Relaxed crystal structures

LuBeC (P42/mmc), relaxed in r2SCAN:
{"group": "P4_2/mmc", "cell": {"a": 3.48, "c": 6.6}, "sites": [["Lu", "2e", 0, 0, 0.25], ["Be", "2b", 0.5, 0.5, 0], ["C", "2c", 0, 0.5, 0]]}

OsBe5 (F-43m), relaxed in r2SCAN:
{"group": "F-43m", "cell": {"a": 5.952}, "sites": [["Os", "4a", 0, 0, 0], ["Be", "4c", 0.25, 0.25, 0.25], ["Be", "16e", 0.6266, 0.6266, 0.6266]]}

TaBe2B2 (I4/mmm), relaxed in r2SCAN:
{"group": "I4/mmm", "cell": {"a": 3.17, "c": 8.545}, "sites": [["Ta", "2a", 0, 0, 0], ["Be", "4d", 0, 0.5, 0.25], ["B", "4e", 0, 0, 0.398]]}

WBe2B2 (I4/mmm), relaxed in r2SCAN:
{"group": "I4/mmm", "cell": {"a": 3.096, "c": 8.608}, "sites": [["W", "2a", 0, 0, 0], ["Be", "4d", 0, 0.5, 0.25], ["B", "4e", 0, 0, 0.3999]]}

Ta2Be2B2H (P-6m2), relaxed in r2SCAN:
{"group": "P-6m2", "cell": {"a": 3.301, "c": 6.501}, "sites": [["Ta", "1a", 0, 0, 0], ["Ta", "1b", 0, 0, 0.5], ["Be", "2h", "1/3", "2/3", 0.2594], ["B", "2i", "2/3", "1/3", 0.2586], ["H", "1c", "1/3", "2/3", 0]]}

WBe3B2 (P6/mmm), relaxed in r2SCAN:
{"group": "P6/mmm", "cell": {"a": 4.211, "c": 3.151}, "sites": [["W", "1a", 0, 0, 0], ["B", "2c", "1/3", "2/3", 0], ["Be", "3g", 0.5, 0, 0.5]]}

TaBe2B5 (P-4m2), relaxed in r2SCAN:
{"group": "P-4m2", "cell": {"a": 3.081, "c": 6.442}, "sites": [["Ta", "1a", 0, 0, 0], ["B", "2f", 0.5, 0.5, 0.1513], ["B", "2g", 0, 0.5, 0.3218], ["Be", "2g", 0, 0.5, 0.673], ["B", "1d", 0, 0, 0.5]]}

TiWBe4B4 (Cmmm), relaxed in r2SCAN:
{"group": "Cmmm", "cell": {"a": 4.403, "b": 8.457, "c": 4.404}, "sites": [["Ti", "2a", 0, 0, 0], ["W", "2c", 0.5, 0, 0.5], ["Be", "8m", 0.25, 0.25, 0.2496], ["B", "4i", 0, 0.3991, 0], ["B", "4j", 0, 0.1007, 0.5]]}

TaBe2B6 (P63/mmc), relaxed in r2SCAN:
{"group": "P6_3/mmc", "cell": {"a": 2.999, "c": 18.21}, "sites": [["Ta", "2c", "1/3", "2/3", 0.25], ["B", "4f", "1/3", "2/3", 0.0194], ["B", "4f", "1/3", "2/3", 0.1222], ["B", "4e", 0, 0, 0.1533], ["Be", "4f", "1/3", "2/3", 0.9195]]}

TaBe2B6 (P63/mmc), relaxed in r2SCAN:
{"group": "P6_3/mmc", "cell": {"a": 2.964, "c": 19.253}, "sites": [["Ta", "2d", "1/3", "2/3", 0.75], ["B", "4f", "1/3", "2/3", 0.0059], ["B", "4f", "1/3", "2/3", 0.1562], ["B", "4e", 0, 0, 0.1577], ["Be", "4f", "1/3", "2/3", 0.9088]]}
